Relaxed surfaces of CoFe3Sc2 (P4332)

Miller indices refer to the conventional cell with roughly a = 7.0 Å. A slab's termination, or an adsorbate's site, needn't be the most stable one. Unless it was free, the lattice is the bulk crystal's, which may come from another functional.

A (111) slab (12 Co, 36 Fe and 24 Sc atoms, net moment 87.7 μB), relaxed in r2SCAN with the first 32 atoms held:
72
Lattice="9.9389 0 0 4.9695 8.6074 0 0 0 26.5731" pbc="T T F"
Sc 4.969 2.869 11.008
Sc 9.945 2.865 10.998
Sc 7.448 7.169 10.998
Sc 12.424 7.18 10.998
Fe 2.495 1.417 11.508
Fe 7.464 1.452 11.508
Fe 4.949 5.738 11.508
Co 9.939 5.738 11.508
Sc 0 0 12.007
Sc 4.976 0.004 12.017
Sc 2.485 4.296 12.017
Sc 7.448 4.307 12.017
Co 2.485 0 13.536
Fe 7.474 0 13.536
Fe 1.232 2.134 13.536
Co 8.697 2.152 13.536
Fe 9.929 4.298 13.52
Fe 11.191 6.45 13.52
Co 3.727 6.456 13.536
Fe 6.202 6.473 13.536
Fe 8.697 6.467 13.52
Fe 3.727 2.14 13.553
Fe 6.222 2.158 13.553
Fe 4.959 4.309 13.553
Sc 0 0 15.066
Sc 7.454 4.311 15.055
Sc 12.417 4.3 15.055
Sc 9.945 8.604 15.055
Co 4.969 2.869 15.565
Fe 9.919 2.869 15.565
Fe 7.464 7.19 15.565
Fe 12.434 7.155 15.565
Co 0 0 7.644
Fe 4.856 0.03 7.631
Fe 7.485 4.191 7.631
Fe 2.567 4.387 7.631
Sc 4.969 2.869 7.982
Sc 9.976 2.867 7.974
Sc 7.434 7.142 7.974
Sc 12.407 7.206 7.974
Fe 1.261 0.712 9.474
Co 3.722 0.721 9.483
Fe 6.219 0.732 9.477
Fe 8.692 0.736 9.474
Fe 2.494 2.855 9.477
Co 7.453 2.862 9.483
Co 3.733 5.024 9.483
Fe 6.195 5.02 9.477
Fe 8.701 5.02 9.492
Fe 11.18 5.025 9.492
Fe 4.956 7.16 9.474
Fe 9.936 7.169 9.492
Sc 2.474 1.434 16.078
Sc 7.46 1.426 16.078
Sc 4.974 5.747 16.078
Sc 9.939 5.738 16.072
Fe 4.974 1.412 17.573
Fe 9.944 1.432 17.6
Fe 3.705 3.594 17.573
Fe 6.229 3.601 17.573
Co 8.682 3.602 17.603
Fe 11.183 3.595 17.583
Fe 7.461 5.732 17.583
Co 12.417 5.718 17.603
Fe 6.207 7.886 17.6
Co 8.718 7.895 17.603
Fe 11.173 7.887 17.583
Fe 13.665 7.896 17.6
Sc 2.531 1.354 19.025
Sc 7.501 1.515 19.025
Sc 4.876 5.738 19.025
Sc 9.939 5.738 19.013

A (111) slab (12 Co, 36 Fe and 24 Sc atoms, net moment 87.3 μB), relaxed in r2SCAN with the first 32 atoms held:
72
Lattice="9.9389 0 0 4.9695 8.6074 0 0 0 27.0726" pbc="T T F"
Sc 2.485 1.442 11.508
Sc 7.448 1.431 11.508
Sc 4.976 5.735 11.508
Sc 9.939 5.738 11.518
Co 0 0 12.017
Fe 4.949 0 12.017
Fe 2.495 4.321 12.017
Fe 7.464 4.286 12.017
Sc 4.969 2.869 12.517
Sc 9.945 2.873 12.527
Sc 7.454 7.166 12.527
Sc 12.417 7.176 12.527
Fe 1.252 0.711 14.03
Co 3.727 0.717 14.046
Fe 6.202 0.735 14.046
Fe 8.697 0.729 14.03
Fe 2.505 2.869 14.046
Co 7.454 2.869 14.046
Co 3.727 5.021 14.046
Fe 6.202 5.004 14.046
Fe 4.959 7.167 14.03
Fe 8.697 5.009 14.062
Fe 11.191 5.027 14.062
Fe 9.929 7.179 14.062
Sc 4.969 2.869 15.575
Sc 9.945 2.865 15.565
Sc 7.448 7.169 15.565
Sc 12.424 7.18 15.565
Fe 2.495 1.417 16.075
Fe 7.464 1.452 16.075
Fe 4.949 5.738 16.075
Co 9.939 5.738 16.075
Sc 0.014 0.002 7.496
Sc 7.484 4.316 7.493
Fe 9.819 2.827 8.066
Co 5.073 2.916 8.139
Fe 7.395 7.132 8.077
Fe 12.555 7.19 8.098
Sc 2.56 1.493 8.44
Sc 7.353 1.356 8.476
Sc 4.893 5.67 8.498
Sc 10.009 5.778 8.454
Fe 4.942 1.419 9.997
Fe 9.936 1.433 9.987
Fe 3.71 3.583 9.998
Fe 6.232 3.587 9.999
Co 8.699 3.593 9.986
Fe 11.18 3.605 9.983
Fe 7.478 5.724 9.984
Co 12.406 5.733 10
Fe 6.216 7.902 9.99
Co 8.697 7.888 9.978
Fe 11.151 7.875 10.01
Fe 13.671 7.887 10.009
Sc 4.975 0.008 16.56
Sc 2.485 4.295 16.559
Sc 7.439 4.317 16.68
Sc 4.973 8.6 16.699
Co 8.701 2.177 17.977
Co 13.585 6.373 18
Fe 8.698 6.511 18.049
Co 7.558 8.582 18
Fe 6.18 2.096 18.103
Fe 1.267 2.181 18.098
Fe 3.742 2.174 18.072
Fe 4.905 4.307 18.076
Fe 10.009 4.278 18.06
Fe 6.173 6.527 18.131
Fe 11.18 6.47 18.057
Fe 12.383 8.604 18.099
Sc 4.84 0.039 19.537
Sc 12.44 4.449 19.538

A (100) slab (8 Co, 24 Fe and 16 Sc atoms, net moment 56.9 μB), relaxed in r2SCAN:
48
Lattice="7.0279 0 0 0 7.0279 0 0 0 28.9469" pbc="T T F"
Sc 1.798 1.779 7.514
Fe 6.227 0.907 8.37
Fe 4.368 2.576 8.419
Fe 2.577 4.344 8.412
Co 1.006 6.206 8.49
Sc 6.957 3.607 9.131
Sc 3.614 6.934 9.143
Fe 0.905 0.879 10.065
Fe 2.634 2.621 10.085
Co 4.393 4.38 10.098
Fe 6.14 6.139 10.105
Sc 5.276 1.754 10.936
Sc 1.752 5.269 10.946
Co 2.638 0.881 11.845
Fe 6.141 4.377 11.835
Fe 4.372 6.16 11.824
Fe 0.882 2.623 11.851
Sc 0 0.003 12.714
Sc 3.504 3.516 12.724
Fe 4.394 0.9 13.58
Co 6.152 2.637 13.592
Fe 0.868 4.395 13.605
Fe 2.62 6.166 13.591
Sc 1.76 1.765 14.48
Sc 5.268 5.279 14.467
Fe 6.16 0.881 15.342
Fe 4.408 2.652 15.356
Fe 2.634 4.414 15.367
Co 0.876 6.151 15.355
Sc 3.523 0.002 16.223
Sc 0 3.517 16.233
Fe 0.887 0.863 17.112
Fe 2.656 2.646 17.123
Co 4.39 4.395 17.102
Fe 6.146 6.137 17.096
Sc 5.276 1.755 18
Sc 1.752 5.268 18.011
Co 2.635 0.866 18.849
Fe 0.888 2.625 18.842
Fe 6.123 4.393 18.882
Fe 4.394 6.135 18.862
Sc 0.07 0.093 19.816
Sc 3.414 3.42 19.804
Fe 4.45 0.83 20.535
Co 6.022 2.692 20.456
Fe 2.66 6.09 20.528
Fe 0.801 4.421 20.577
Sc 5.23 5.293 21.433

A (110) slab (12 Co, 36 Fe and 24 Sc atoms, net moment 85.4 μB), relaxed in r2SCAN with the first 24 atoms held:
72
Lattice="7.0279 0 0 0 9.9389 0 0 0 28.5861" pbc="T T F"
Fe 6.149 1.242 12.419
Sc 3.518 2.491 12.44
Fe 6.164 3.737 12.43
Sc 1.761 4.969 12.446
Co 6.149 6.212 12.44
Sc 3.509 7.454 12.446
Fe 6.135 8.686 12.43
Sc 1.753 9.933 12.44
Fe 4.378 0.01 13.672
Fe 0.893 2.475 13.672
Fe 4.407 4.98 13.692
Fe 0.864 7.444 13.692
Sc 7.023 0 14.918
Co 2.635 1.242 14.924
Sc 5.275 2.485 14.918
Fe 2.65 3.717 14.934
Sc 0.004 4.963 14.924
Fe 2.635 6.212 14.944
Sc 5.266 7.46 14.924
Fe 2.621 8.707 14.934
Fe 4.392 0.02 16.167
Fe 0.878 2.465 16.167
Co 4.392 4.969 16.167
Co 0.878 7.454 16.167
Sc 1.641 0.022 7.514
Sc 3.63 2.463 7.514
Sc 1.681 4.956 7.501
Sc 3.59 7.468 7.501
Fe 6.152 3.689 7.584
Fe 6.149 6.212 7.555
Fe 6.146 8.735 7.584
Co 6.149 1.242 7.714
Fe 4.369 -0.001 8.726
Fe 0.902 2.485 8.726
Fe 4.364 4.97 8.683
Fe 0.907 7.453 8.683
Fe 2.635 1.242 9.936
Fe 2.637 3.739 9.934
Co 2.635 6.212 9.921
Fe 2.634 8.685 9.934
Sc 5.277 2.487 9.986
Sc 7.018 4.967 9.966
Sc 5.281 7.456 9.966
Sc 7.022 9.937 9.986
Co 0.892 2.489 11.209
Fe 4.38 4.991 11.207
Fe 0.891 7.433 11.207
Co 4.379 9.935 11.209
Co 6.149 1.242 17.409
Sc 3.516 2.488 17.405
Fe 6.133 3.719 17.406
Sc 1.746 4.965 17.392
Fe 6.149 6.212 17.399
Sc 3.525 7.459 17.392
Fe 6.165 8.705 17.406
Sc 1.755 9.936 17.405
Fe 4.434 0.009 18.673
Fe 0.837 2.475 18.673
Fe 4.4 4.974 18.666
Fe 0.871 7.45 18.666
Fe 2.627 3.745 19.839
Co 2.635 6.212 19.814
Fe 2.644 8.678 19.839
Fe 2.635 1.242 19.855
Sc 0.028 4.965 19.94
Sc 5.243 7.458 19.94
Sc 5.214 2.498 19.968
Sc 0.057 9.926 19.968
Co 4.349 0.012 20.942
Co 0.922 2.473 20.942
Fe 4.291 5.04 21.05
Fe 0.979 7.384 21.05

A (210) slab (16 Co, 48 Fe and 32 Sc atoms, net moment 116.1 μB), relaxed in r2SCAN:
96
Lattice="7.0279 0 0 0 15.7148 0 0 0 27.4679" pbc="T T F"
Sc 3.373 12.36 7.559
Fe 0.746 1.835 7.925
Fe 2.644 5.93 8.004
Fe 4.448 9.726 7.982
Fe 6.141 13.832 7.955
Sc 5.386 6.931 8.25
Sc 1.685 14.902 8.27
Fe 2.696 8.221 8.724
Fe 0.866 12.246 8.678
Co 6.147 0.328 8.784
Sc 3.604 1.599 8.848
Co 4.275 4.401 8.785
Sc 0.095 9.433 8.926
Fe 6.082 2.755 9.428
Co 2.638 10.603 9.394
Fe 4.356 14.5 9.366
Co 0.915 6.723 9.465
Sc 1.673 3.934 9.696
Sc 5.293 11.781 9.808
Fe 0.879 1.179 10.183
Fe 6.179 5.121 10.204
Fe 4.458 9.017 10.199
Fe 2.63 12.954 10.197
Sc 3.532 6.276 10.611
Sc 7.009 14.144 10.635
Fe 4.347 3.549 10.963
Fe 6.189 7.469 10.968
Fe 0.873 11.359 10.969
Fe 2.639 15.315 10.959
Sc 5.236 0.796 11.356
Sc 1.781 8.655 11.382
Fe 2.62 1.971 11.746
Fe 0.902 5.877 11.785
Co 6.172 9.816 11.768
Co 4.382 13.742 11.769
Sc 7.025 3.141 12.138
Sc 3.527 10.994 12.181
Co 0.895 0.4 12.547
Fe 6.14 12.173 12.541
Co 2.631 4.318 12.558
Fe 4.43 8.255 12.581
Sc 1.764 13.353 12.944
Sc 5.281 5.5 12.965
Fe 4.383 2.77 13.338
Fe 0.873 10.595 13.345
Fe 6.155 14.543 13.323
Fe 2.657 6.663 13.362
Sc 3.528 0.005 13.724
Sc 0.014 7.852 13.744
Fe 6.171 1.195 14.106
Fe 0.869 5.088 14.13
Fe 2.641 9.029 14.145
Fe 4.387 12.977 14.123
Sc 1.767 2.357 14.503
Sc 5.278 10.219 14.523
Co 6.145 3.539 14.91
Co 4.409 7.457 14.921
Fe 2.626 11.399 14.927
Fe 0.916 15.317 14.887
Sc 3.511 4.717 15.33
Sc 0.013 12.578 15.287
Fe 4.416 1.98 15.682
Fe 6.134 5.886 15.722
Co 0.868 9.83 15.698
Co 2.658 13.757 15.699
Sc 1.722 7.061 16.112
Sc 5.295 14.917 16.085
Fe 2.675 0.389 16.5
Fe 0.833 4.309 16.505
Fe 6.153 8.257 16.508
Fe 4.387 12.213 16.499
Sc 3.495 9.428 16.833
Sc 0.018 1.581 16.857
Fe 2.665 2.736 17.264
Fe 4.393 6.679 17.285
Fe 6.144 10.618 17.271
Fe 0.944 14.556 17.268
Sc 1.779 11.791 17.66
Sc 5.187 3.923 17.772
Co 4.429 1.135 18.003
Fe 2.568 5.102 18.04
Fe 0.842 9.072 18.102
Co 6.152 12.969 18.074
Sc 3.609 14.139 18.542
Sc 0.09 6.258 18.62
Co 0.761 3.456 18.683
Co 2.633 7.529 18.684
Fe 6.21 15.351 18.744
Fe 4.38 11.327 18.79
Sc 1.872 0.927 19.218
Sc 5.199 8.67 19.198
Fe 6.157 1.927 19.463
Fe 4.26 6.022 19.543
Fe 2.627 9.74 19.513
Fe 0.934 13.846 19.486
Sc 6.887 11.213 19.909

A (211) slab (16 Co, 48 Fe and 32 Sc atoms, net moment 116.8 μB), relaxed in r2SCAN with the first 36 atoms held:
96
Lattice="9.9389 0 0 0 12.1726 0 0 0 25.694" pbc="T T F"
Fe 1.252 9.637 11.036
Fe 8.697 9.653 11.042
Co 3.727 9.637 11.054
Fe 6.202 9.653 11.06
Sc 7.454 4.05 11.771
Sc 2.478 4.06 11.775
Co 4.969 5.579 11.771
Fe 9.919 5.579 11.771
Sc 2.478 7.098 11.767
Sc 7.454 7.108 11.771
Fe 2.505 11.665 11.771
Co 7.454 11.665 11.771
Fe 1.252 1.522 12.506
Co 3.727 1.522 12.488
Fe 6.202 1.505 12.483
Fe 8.697 1.505 12.5
Fe 4.959 3.55 13.188
Fe 9.929 3.55 13.223
Sc 0 8.118 13.198
Sc 4.976 8.118 13.209
Fe 2.495 9.62 13.2
Fe 7.464 9.653 13.211
Sc 0.006 11.156 13.202
Sc 4.969 11.156 13.213
Fe 1.232 5.596 13.929
Fe 3.727 5.596 13.911
Fe 6.222 5.579 13.906
Co 8.697 5.579 13.923
Sc 7.448 0.003 14.644
Co 0 1.522 14.64
Fe 4.949 1.522 14.64
Sc 7.448 3.041 14.637
Sc 2.485 3.051 14.64
Co 2.485 7.608 14.64
Fe 7.474 7.608 14.64
Sc 2.485 12.165 14.64
Sc 9.895 3.931 7.417
Sc 5.007 3.984 7.43
Sc 4.968 7.117 7.484
Sc 9.938 7.098 7.463
Fe 2.474 5.546 7.593
Fe 7.488 5.613 7.602
Fe 4.952 11.674 7.577
Fe 9.892 11.685 7.623
Fe 6.211 1.512 8.237
Fe 1.222 1.532 8.273
Fe 3.777 1.526 8.257
Co 8.759 1.51 8.332
Sc 2.482 11.205 8.818
Sc 7.433 11.198 8.823
Co 2.476 3.52 8.899
Fe 7.474 3.522 8.911
Sc 2.465 8.1 8.938
Sc 7.455 8.116 8.946
Fe 4.948 9.649 8.943
Co 9.924 9.661 8.94
Fe 1.209 5.559 9.591
Fe 3.738 5.558 9.598
Fe 6.208 5.572 9.61
Co 8.703 5.571 9.609
Fe 2.497 1.523 10.349
Sc 4.974 3.04 10.33
Fe 4.959 7.606 10.321
Fe 9.937 7.606 10.292
Sc 4.966 12.165 10.339
Fe 7.463 1.504 10.353
Sc 0.002 3.043 10.351
Sc 0.011 12.162 10.36
Fe 1.257 9.626 15.392
Fe 3.708 9.63 15.402
Fe 6.251 9.639 15.404
Co 8.688 9.639 15.384
Fe 2.505 5.585 16.09
Fe 7.464 5.585 16.062
Sc 0.016 7.091 16.081
Sc 4.986 7.098 16.071
Fe 4.967 11.68 16.085
Fe 9.927 11.677 16.063
Sc 0.026 4.017 16.16
Sc 4.966 4.017 16.155
Co 3.628 1.482 16.632
Fe 1.257 1.513 16.718
Fe 8.634 1.522 16.705
Fe 6.195 1.515 16.764
Co 4.976 9.647 17.333
Co 7.46 3.54 17.384
Fe 9.909 9.657 17.389
Fe 2.545 3.486 17.489
Sc 2.519 8.128 17.557
Sc 7.442 8.066 17.591
Sc 2.52 11.307 17.567
Sc 7.445 11.275 17.577
Co 3.774 5.666 17.971
Fe 6.255 5.491 18.138
Fe 8.69 5.502 18.105
Fe 1.341 5.561 18.158
